Relaxed crystal structures

CoNi3Pt2 (P-3m1), relaxed in r2SCAN:
{"group": "P-3m1", "cell": {"a": 5.292, "c": 6.228}, "sites": [["Pt", "1a", 0, 0, 0], ["Pt", "3e", 0.5, 0, 0], ["Co", "2d", "1/3", "2/3", 0.3498], ["Ni", "6i", 0.8326, 0.1674, 0.3478]]}

CoNi3Pt2 (P2/m), relaxed in r2SCAN:
{"group": "P2/m", "cell": {"a": 4.422, "b": 2.66, "c": 6.354, "beta": 92.3}, "sites": [["Ni", "1a", 0, 0, 0], ["Co", "1e", 0.5, 0.5, 0], ["Pt", "2m", 0.6854, 0, 0.3296], ["Ni", "2n", 0.18, 0.5, 0.3158]]}

CoNi3Pt2 (Pm), relaxed in r2SCAN:
{"group": "Pm", "cell": {"a": 4.446, "b": 2.652, "c": 6.352, "beta": 89.75}, "sites": [["Ni", "1a", 0, 0, 0], ["Co", "1b", 0.4717, 0.5, -0.0076], ["Pt", "1a", 0.6402, 0, 0.3185], ["Ni", "1b", 0.1445, 0.5, 0.3194], ["Ni", "1a", 0.3214, 0, 0.6688], ["Pt", "1b", 0.8271, 0.5, 0.6774]]}

CoNi3Pt2 (P-1), relaxed in r2SCAN:
{"group": "P-1", "cell": {"a": 4.427, "b": 5.354, "c": 6.322, "alpha": 90.04, "beta": 91.04, "gamma": 90.04}, "sites": [["Ni", "2i", 0.2344, 0.1224, 0.9943], ["Ni", "2i", 0.2341, 0.6258, 0.9942], ["Pt", "2i", 0.4032, 0.8735, 0.3209], ["Pt", "2i", 0.4052, 0.3757, 0.3181], ["Co", "2i", 0.9106, 0.1242, 0.326], ["Ni", "2i", 0.9095, 0.6256, 0.3276]]}

CoNi2N (Cmmm), relaxed in r2SCAN:
{"group": "Cmmm", "cell": {"a": 3.804, "b": 11.377, "c": 3.68}, "sites": [["Co", "2a", 0, 0, 0], ["Co", "2c", 0.5, 0, 0.5], ["Ni", "4i", 0, 0.3379, 0], ["Ni", "4j", 0, 0.1582, 0.5], ["N", "4i", 0, 0.1636, 0]]}

CoNi3Pt2 (P2/c), relaxed in r2SCAN:
{"group": "P2/c", "cell": {"a": 6.382, "b": 5.187, "c": 4.513, "beta": 89.48}, "sites": [["Ni", "2e", 0, 0.1124, 0.25], ["Co", "2e", 0, 0.6327, 0.25], ["Ni", "4g", 0.3247, 0.1238, 0.5833], ["Pt", "4g", 0.3217, 0.6398, 0.5794]]}

CoNi3Pd2 (C2/m), relaxed in r2SCAN:
{"group": "C2/m", "cell": {"a": 4.516, "b": 7.808, "c": 8.48, "beta": 100.05}, "sites": [["Ni", "4i", 0.864, 0, 0.1152], ["Ni", "8j", 0.8765, 0.3377, 0.1152], ["Co", "4i", 0.6195, 0, 0.3647], ["Pd", "8j", 0.6238, 0.3345, 0.3642]]}

CoNi3Pt2 (P2/m), relaxed in r2SCAN:
{"group": "P2/m", "cell": {"a": 4.44, "b": 5.34, "c": 6.324, "beta": 91.95}, "sites": [["Ni", "2i", 0, 0.2483, 0], ["Ni", "1d", 0.5, 0, 0], ["Ni", "1e", 0.5, 0.5, 0], ["Pt", "4o", 0.6786, 0.2514, 0.3264], ["Co", "2m", 0.1723, 0, 0.3205], ["Ni", "2n", 0.1739, 0.5, 0.3228]]}
